Relaxed crystal structures

Bi3AsTe3S3 (R3m), relaxed in r2SCAN+rVV10:
{"group": "R3m", "cell": {"a": 4.112, "c": 58.994}, "sites": [["Bi", "3a", 0, 0, 0], ["Bi", "3a", 0, 0, 0.1049], ["Bi", "3a", 0, 0, 0.4995], ["As", "3a", 0, 0, 0.6106], ["Te", "3a", 0, 0, 0.1976], ["Te", "3a", 0, 0, 0.4072], ["Te", "3a", 0, 0, 0.9177], ["S", "3a", 0, 0, 0.3034], ["S", "3a", 0, 0, 0.6905], ["S", "3a", 0, 0, 0.8028]]}

BiSbTe3 (P2/m), relaxed in r2SCAN+rVV10:
{"group": "P2/m", "cell": {"a": 7.529, "b": 4.347, "c": 10.739, "beta": 103.56}, "sites": [["Bi", "2m", 0.3968, 0, 0.1945], ["Sb", "2n", 0.1012, 0.5, 0.8088], ["Te", "1a", 0, 0, 0], ["Te", "1e", 0.5, 0.5, 0], ["Te", "2m", 0.2063, 0, 0.6469], ["Te", "2n", 0.2773, 0.5, 0.3592]]}

BiAsSe3 (R3m), relaxed in r2SCAN+rVV10:
{"group": "R3m", "cell": {"a": 3.955, "c": 28.791}, "sites": [["Bi", "3a", 0, 0, 0], ["As", "3a", 0, 0, 0.2044], ["Se", "3a", 0, 0, 0.3912], ["Se", "3a", 0, 0, 0.5966], ["Se", "3a", 0, 0, 0.8238]]}
